Relaxed surfaces of Ag2CdGeS4 (Pmn21)

Miller indices refer to the conventional cell with roughly a = 8.1 Å, b = 6.9 Å, c = 6.6 Å. A slab's termination, or an adsorbate's site, needn't be the most stable one. Unless it was free, the lattice is the bulk crystal's, which may come from another functional.

A (120) slab (16 Ag, 8 Cd, 8 Ge and 32 S atoms), relaxed in r2SCAN:
64
Lattice="6.6552 0 0 0 17.1189 0 0 0 28.3706" pbc="T T F"
S 4.036 0.447 7.242
S 0.832 3.303 7.565
Ag 6.329 1.134 7.714
Cd 3.146 2.588 8.158
S 4.04 14.337 8.818
S 1.142 16.527 8.943
Ge 3.389 16.434 9.057
S 4.486 4.296 9.391
Ge 0.082 4.117 9.505
Ag 6.375 14.545 9.485
S 0.734 6.192 9.69
S 4.118 10.619 10.402
Ag 3.016 6.085 10.524
S 4.124 0.409 10.879
Cd 3.53 13.033 10.964
Cd 0.048 0.358 11.058
Ag 6.458 10.906 11.051
Ag 3.3 2.92 11.22
S 0.934 13.158 11.175
S 0.756 2.837 11.253
Ag 0.333 6.822 12.043
S 4.388 7.433 12.06
S 1.294 9.306 12.247
Ge 3.515 9.498 12.221
Ge 0.099 14.08 13.03
S 4.528 14.108 13.036
Ag 3.331 16.371 12.996
S 0.805 16.196 13.174
Ag 0.014 3.819 13.488
S 4.138 3.619 13.575
Cd 3.572 6.113 14.091
S 4.333 10.481 14.054
S 1.005 6.036 14.316
Cd 0.244 10.404 14.279
S 0.81 12.898 14.795
Ag 3.342 12.698 14.883
S 4.133 0.321 15.196
S 1.2 2.409 15.335
Ge 3.427 2.437 15.341
Ag 0.003 0.146 15.374
Ge 0.187 7.019 16.15
S 4.622 7.211 16.123
S 1.06 9.084 16.311
Ag 3.66 9.694 16.328
S 4.084 13.68 17.118
S 4.261 3.359 17.195
Ag 6.627 13.597 17.151
Ag 3.13 5.611 17.319
Cd 3.376 16.159 17.313
Cd 0.203 3.484 17.406
S 0.796 16.108 17.491
Ag 6.344 10.432 17.847
S 0.791 5.898 17.969
S 4.062 10.325 18.68
Ag 3.047 1.972 18.886
Ge 3.41 12.4 18.865
S 1.158 12.221 18.979
Ge 0.061 0.083 19.314
S 4.469 17.109 19.427
S 0.713 2.179 19.552
Cd 6.473 13.929 20.212
Ag 3.002 15.383 20.656
S 4.159 13.214 20.806
S 0.709 16.07 21.129

A (110) slab (8 Ag, 4 Cd, 4 Ge and 16 S atoms), relaxed in r2SCAN with the first 12 atoms held:
32
Lattice="6.6552 0 0 0 10.5376 0 0 0 23.7563" pbc="T T F"
S 4.102 7.622 10.047
Ag 6.617 7.486 10.201
S 0.774 3.126 10.894
Ag 3.289 2.959 11.016
S 4.182 0.57 11.192
Cd 0.086 0.678 11.31
Cd 3.413 6.981 12.446
S 0.854 7.089 12.565
Ag 6.617 4.699 12.741
S 4.102 4.533 12.862
Ag 3.289 0.172 13.555
S 0.774 0.036 13.71
S 0.788 2.509 7.197
S 4.04 10.218 7.605
Ag 6.353 0.413 7.936
Cd 3.103 1.967 7.889
S 0.594 5.879 8.359
Ge 0.057 3.831 8.848
S 4.45 3.826 8.818
Ag 2.938 5.776 8.876
S 1.147 9.684 9.601
Ge 3.38 9.682 9.665
Ge 0.052 8.514 14.092
S 4.474 8.512 14.155
Ag 6.266 1.883 14.88
S 1.123 3.832 14.938
Ge 3.385 3.828 14.908
S 3.922 1.78 15.398
Ag 3.026 7.245 15.82
Cd 6.431 5.692 15.868
S 0.713 7.979 16.151
S 4.115 5.149 16.559

A (230) slab (24 Ag, 12 Cd, 12 Ge and 48 S atoms), relaxed in r2SCAN with the first 48 atoms held:
96
Lattice="6.6552 0 0 0 27.3409 0 0 0 28.5482" pbc="T T F"
Ag 6.617 21.194 11.244
Ag 6.617 7.417 11.308
Ge 0.063 14.309 11.281
S 4.493 14.333 11.321
S 0.774 16.432 11.3
S 4.102 21.007 11.331
Cd 3.413 23.49 11.392
S 0.854 23.573 11.529
S 4.182 10.781 12.975
Cd 0.086 10.864 13.112
S 0.774 13.347 13.174
S 4.102 17.922 13.205
S 1.165 20.021 13.183
Ge 3.391 20.045 13.223
Ag 3.289 26.937 13.196
Ag 6.617 4.195 13.266
Ag 3.289 13.16 13.261
Ag 6.617 17.759 13.33
Ge 0.063 24.651 13.303
S 4.493 24.675 13.343
S 0.774 26.773 13.322
S 4.102 4.008 13.353
Cd 3.413 6.491 13.414
S 0.854 6.574 13.551
S 4.182 21.123 14.997
Cd 0.086 21.206 15.134
S 4.102 0.923 15.226
S 1.165 3.022 15.205
Ge 3.391 3.046 15.245
Ag 3.289 9.938 15.218
S 0.774 23.688 15.196
Ge 0.063 7.652 15.325
S 0.774 9.774 15.344
Ag 6.617 14.537 15.288
Ag 3.289 23.502 15.282
Ag 6.617 0.76 15.352
S 4.493 7.676 15.365
S 4.102 14.35 15.374
Cd 3.413 16.833 15.436
S 0.854 16.916 15.573
S 4.182 4.123 17.019
Cd 0.086 4.207 17.156
S 0.774 6.689 17.218
S 4.102 11.265 17.248
S 1.165 13.363 17.227
Ag 3.289 20.279 17.24
Ag 3.289 6.503 17.304
Ge 3.391 13.388 17.267
S 3.983 0.2 7.266
S 0.767 3.127 7.355
Ag 6.25 0.991 7.662
Cd 3.055 2.395 7.979
S 4.403 4.16 9.104
S 3.967 24.493 9.119
S 1.089 26.746 9.073
Ge 0.006 4.117 9.215
S 0.571 6.214 9.163
Ge 3.334 26.609 9.191
S 4.042 10.542 9.276
S 0.802 13.373 9.395
Ag 6.359 11.175 9.71
Ag 6.301 24.827 9.729
Ag 2.897 6.035 9.753
Cd 3.123 12.747 9.982
S 4.078 0.501 10.919
Cd 0.006 0.536 11.106
S 0.687 3.024 11.087
Ag 3.23 3.021 11.105
S 4.131 7.569 11.243
S 1.159 9.677 11.151
Ge 3.387 9.662 11.219
Ag 3.1 16.269 11.716
Ag 6.427 11.427 16.832
Ge 0.06 18.035 17.329
S 0.804 20.128 17.305
S 4.486 18.02 17.397
Ag 6.558 24.676 17.444
Cd 3.334 27.161 17.442
S 4.015 24.672 17.462
S 0.75 27.195 17.63
Cd 6.451 14.95 18.566
Ag 2.973 2.869 18.819
Ag 3.032 16.522 18.838
Ag 6.225 21.662 18.795
S 4.129 14.323 19.154
S 0.714 17.155 19.273
Ge 3.334 23.58 19.333
Ge 0.007 1.088 19.357
S 0.639 3.204 19.429
S 3.899 21.483 19.385
S 1.075 23.537 19.444
S 4.416 0.95 19.475
Cd 6.383 25.302 20.569
Ag 2.923 26.706 20.886
S 4.094 24.57 21.193
S 0.655 0.156 21.282
